Relaxed structures: Fm-3m Co2MnSi(110) on Pnma SrZrO3(001)

2 cells of Co2MnSi(110) on 1 of SrZrO3(001), with [001] along [100]; the film is strained by +4.5% and +4.1% in the plane and −4.7% along its normal. The learned potential PET-MAD placed the film on the substrate, for up to three pairs of terminations. DFT then relaxed up to 6 Å on each side of the interface, with the rest of the substrate held and the rest of the film rigid, and the same atoms of each slab alone.

The interface (24 Co, 12 Mn, 42 O, 12 Si, 14 Sr and 14 Zr atoms), relaxed in r2SCAN+rVV10:
118
Lattice="5.8258 0 0 0 8.203 0 0 0 44.8" pbc="T T F"
O 1.919 0.054 7.199
O 1.92 4.051 7.198
O 5.608 6.154 7.702
Sr 3.055 6.155 7.911
Sr 3.083 2.054 8.073
O 5.647 2.052 8.147
Zr 0.242 4.15 8.142
Zr 0.242 8.158 8.141
O 4.127 4.293 9.294
O 4.128 8.012 9.295
O 1.122 4.355 9.895
O 1.123 7.947 9.893
O 2.739 2.052 10.566
Zr 2.95 0.008 10.966
Sr 0.183 2.052 11.027
Zr 2.95 4.094 10.966
Sr 5.63 6.154 11
O 3.033 6.153 11.375
O 4.588 0.313 12.219
O 4.588 3.789 12.219
O 1.675 0.313 12.655
O 1.675 3.789 12.655
O 0.107 6.152 13.462
Sr 3.091 2.051 13.846
Zr 0 0 13.882
Zr 0 4.102 13.882
Sr 2.735 6.152 13.918
O 5.718 2.051 14.303
O 4.151 4.414 15.109
O 4.151 7.89 15.109
O 1.238 4.414 15.546
O 1.238 7.89 15.546
O 2.806 2.051 16.353
Sr 5.648 6.152 16.737
Zr 2.913 0 16.773
Sr 0.178 2.051 16.809
Zr 2.913 4.102 16.773
O 3.02 6.152 17.194
O 4.588 0.313 18
O 4.588 3.789 18
O 1.675 0.313 18.437
O 1.675 3.789 18.437
O 0.107 6.152 19.244
Sr 3.091 2.051 19.628
Zr 0 0 19.664
Zr 0 4.102 19.664
Sr 2.735 6.152 19.7
O 5.718 2.051 20.085
O 4.151 4.414 20.891
O 4.151 7.89 20.891
O 1.254 4.411 21.322
O 1.254 7.894 21.322
O 2.824 2.051 22.167
Sr 5.665 6.153 22.547
Sr 0.191 2.05 22.586
Zr 2.912 4.103 22.556
Zr 2.913 8.201 22.556
O 3.038 6.152 22.948
O 4.671 0.259 23.71
O 4.671 3.841 23.71
O 1.669 0.263 24.238
O 1.67 3.838 24.239
O 0.155 6.152 25.144
Zr 5.738 0.011 25.444
Zr 5.738 4.091 25.443
Sr 2.723 6.152 25.4
Sr 3.018 2.051 25.451
O 5.737 2.05 25.831
O 3.914 4.244 26.29
O 3.913 8.06 26.289
Co 5.615 2.047 28.101
Mn 4.019 4.11 28.172
Mn 4.021 8.187 28.172
Co 5.582 6.147 28.3
Co 2.494 2.046 28.386
Si 1.123 4.113 28.396
Co 2.486 6.148 28.414
Si 1.121 8.183 28.395
Si 4.054 2.046 30.132
Co 5.464 0.001 30.207
Mn 1.067 2.046 30.221
Co 2.575 4.093 30.225
Co 5.463 4.09 30.207
Si 4.038 6.147 30.17
Co 2.575 8.202 30.224
Mn 1.087 6.148 30.266
Si 1.111 0.002 32.123
Co 2.59 2.046 32.112
Co 5.43 2.046 32.122
Si 1.111 4.091 32.122
Mn 4.015 4.093 32.127
Co 2.601 6.148 32.13
Co 5.428 6.148 32.133
Mn 4.015 8.201 32.127
Mn 1.104 2.05 34.042
Si 4.017 2.05 34.042
Co 2.56 4.101 34.042
Co 5.473 4.101 34.042
Mn 1.104 6.151 34.042
Si 4.017 6.151 34.042
Co 2.56 8.202 34.042
Co 5.473 8.202 34.042
Co 2.56 2.05 35.919
Co 5.473 2.05 35.919
Si 1.104 4.101 35.919
Mn 4.017 4.101 35.919
Co 2.56 6.151 35.919
Co 5.473 6.151 35.919
Si 1.104 8.202 35.919
Mn 4.017 8.202 35.919
Mn 1.104 2.05 37.796
Si 4.017 2.05 37.796
Co 2.56 4.101 37.796
Co 5.473 4.101 37.796
Mn 1.104 6.151 37.796
Si 4.017 6.151 37.796
Co 2.56 8.202 37.796
Co 5.473 8.202 37.796

The strained slab of Fm-3m Co2MnSi(110) alone (24 Co, 12 Mn and 12 Si atoms), relaxed in r2SCAN+rVV10:
48
Lattice="5.8258 0 0 0 8.203 0 0 0 22.4" pbc="T T F"
Mn 4.029 4.084 6.334
Mn 4.029 8.186 6.334
Co 2.481 2.033 6.357
Co 5.576 2.033 6.357
Co 2.481 6.135 6.357
Co 5.576 6.135 6.357
Si 1.116 4.084 6.504
Si 1.116 8.185 6.504
Si 4.029 2.033 8.247
Si 4.029 6.135 8.247
Mn 1.116 2.033 8.326
Co 2.573 4.084 8.304
Co 5.484 4.084 8.304
Mn 1.116 6.135 8.326
Co 2.573 8.185 8.304
Co 5.484 8.185 8.304
Co 2.607 2.033 10.216
Co 5.45 2.033 10.216
Si 1.116 4.084 10.221
Mn 4.029 4.084 10.222
Co 2.607 6.135 10.216
Co 5.45 6.135 10.216
Si 1.116 8.186 10.221
Mn 4.029 8.186 10.222
Mn 1.116 2.033 12.139
Si 4.029 2.033 12.139
Co 2.572 4.084 12.139
Co 5.485 4.084 12.139
Mn 1.116 6.135 12.139
Si 4.029 6.135 12.139
Co 2.572 8.186 12.139
Co 5.485 8.186 12.139
Co 2.572 2.033 14.015
Co 5.485 2.033 14.015
Si 1.116 4.084 14.015
Mn 4.029 4.084 14.015
Co 2.572 6.135 14.015
Co 5.485 6.135 14.015
Si 1.116 8.186 14.015
Mn 4.029 8.186 14.015
Mn 1.116 2.033 15.892
Si 4.029 2.033 15.892
Co 2.572 4.084 15.892
Co 5.485 4.084 15.892
Mn 1.116 6.135 15.892
Si 4.029 6.135 15.892
Co 2.572 8.186 15.892
Co 5.485 8.186 15.892

The interface (24 Co, 12 Mn, 42 O, 12 Si, 14 Sr and 14 Zr atoms), relaxed in r2SCAN+rVV10:
118
Lattice="5.8258 0 0 0 8.203 0 0 0 44.8" pbc="T T F"
O 3.853 0.058 7.123
O 1.856 3.995 7.246
O 0.119 6.17 7.799
Sr 2.794 6.202 8.081
Zr 5.497 8.143 8.148
Sr 2.951 2.092 8.172
Zr 0.204 4.144 8.237
O 5.69 2.047 8.361
O 4.084 4.371 9.323
O 1.447 8.005 9.587
O 4.395 7.757 9.712
O 1.12 4.295 9.982
O 2.854 2.05 10.678
Sr 0.147 2.05 11.072
Zr 2.958 4.105 11.063
Sr 5.743 6.191 11.077
Zr 2.89 8.201 11.077
O 2.907 6.142 11.498
O 4.588 0.313 12.308
O 4.588 3.789 12.308
O 1.675 0.313 12.744
O 1.675 3.789 12.744
O 0.107 6.152 13.551
Sr 3.091 2.051 13.936
Zr 0 0 13.972
Zr 0 4.102 13.972
Sr 2.735 6.152 14.007
O 5.718 2.051 14.392
O 4.151 4.414 15.199
O 4.151 7.89 15.199
O 1.238 4.414 15.635
O 1.238 7.89 15.635
O 2.806 2.051 16.442
Sr 5.648 6.152 16.827
Zr 2.913 0 16.863
Sr 0.178 2.051 16.898
Zr 2.913 4.102 16.863
O 3.02 6.152 17.283
O 4.588 0.313 18.09
O 4.588 3.789 18.09
O 1.675 0.313 18.526
O 1.675 3.789 18.526
O 0.107 6.152 19.333
Sr 3.091 2.051 19.718
Zr 0 0 19.753
Zr 0 4.102 19.753
Sr 2.735 6.152 19.789
O 5.718 2.051 20.174
O 4.151 4.414 20.981
O 4.151 7.89 20.981
O 1.3 7.819 21.291
O 1.203 4.354 21.472
O 2.947 2.068 22.259
Zr 2.878 0 22.619
Zr 2.911 4.114 22.632
Sr 0.018 2.09 22.686
Sr 5.715 6.212 22.662
O 2.954 6.148 22.99
O 1.308 0.38 23.892
O 4.559 3.889 23.965
O 4.346 0.192 24.108
O 1.694 3.875 24.407
O 5.786 6.143 25.207
Sr 3.046 1.982 25.41
Sr 3.06 6.063 25.451
Zr 0.037 4.079 25.607
Zr 0.174 8.201 25.57
O 5.772 2.031 25.848
O 2.055 8.067 26.278
O 3.999 4.068 26.824
Co 0.374 1.902 28.094
Mn 1.903 3.95 28.218
Co 0.475 5.945 28.236
Mn 1.959 8.05 28.157
Co 3.451 1.872 28.354
Si 4.897 3.984 28.371
Co 3.497 6.02 28.372
Si 4.886 8.009 28.382
Si 1.94 1.874 30.137
Mn 4.926 1.888 30.18
Co 0.528 3.934 30.203
Co 3.438 3.929 30.166
Si 1.972 6.005 30.153
Mn 4.923 5.989 30.22
Co 0.537 8.048 30.187
Co 3.417 8.041 30.202
Co 0.559 1.883 32.102
Co 3.413 1.888 32.09
Mn 1.992 3.938 32.102
Si 4.888 3.935 32.101
Co 0.566 5.993 32.11
Co 3.409 5.993 32.103
Mn 1.984 8.044 32.108
Si 4.888 8.046 32.1
Si 1.984 1.882 34.022
Mn 4.897 1.882 34.022
Co 0.528 3.933 34.022
Co 3.441 3.933 34.022
Si 1.984 5.984 34.022
Mn 4.897 5.984 34.022
Co 0.528 8.035 34.022
Co 3.441 8.035 34.022
Co 0.528 1.882 35.899
Co 3.441 1.882 35.899
Mn 1.984 3.933 35.899
Si 4.897 3.933 35.899
Co 0.528 5.984 35.899
Co 3.441 5.984 35.899
Mn 1.984 8.035 35.899
Si 4.897 8.035 35.899
Si 1.984 1.882 37.776
Mn 4.897 1.882 37.776
Co 0.528 3.933 37.776
Co 3.441 3.933 37.776
Si 1.984 5.984 37.776
Mn 4.897 5.984 37.776
Co 0.528 8.035 37.776
Co 3.441 8.035 37.776
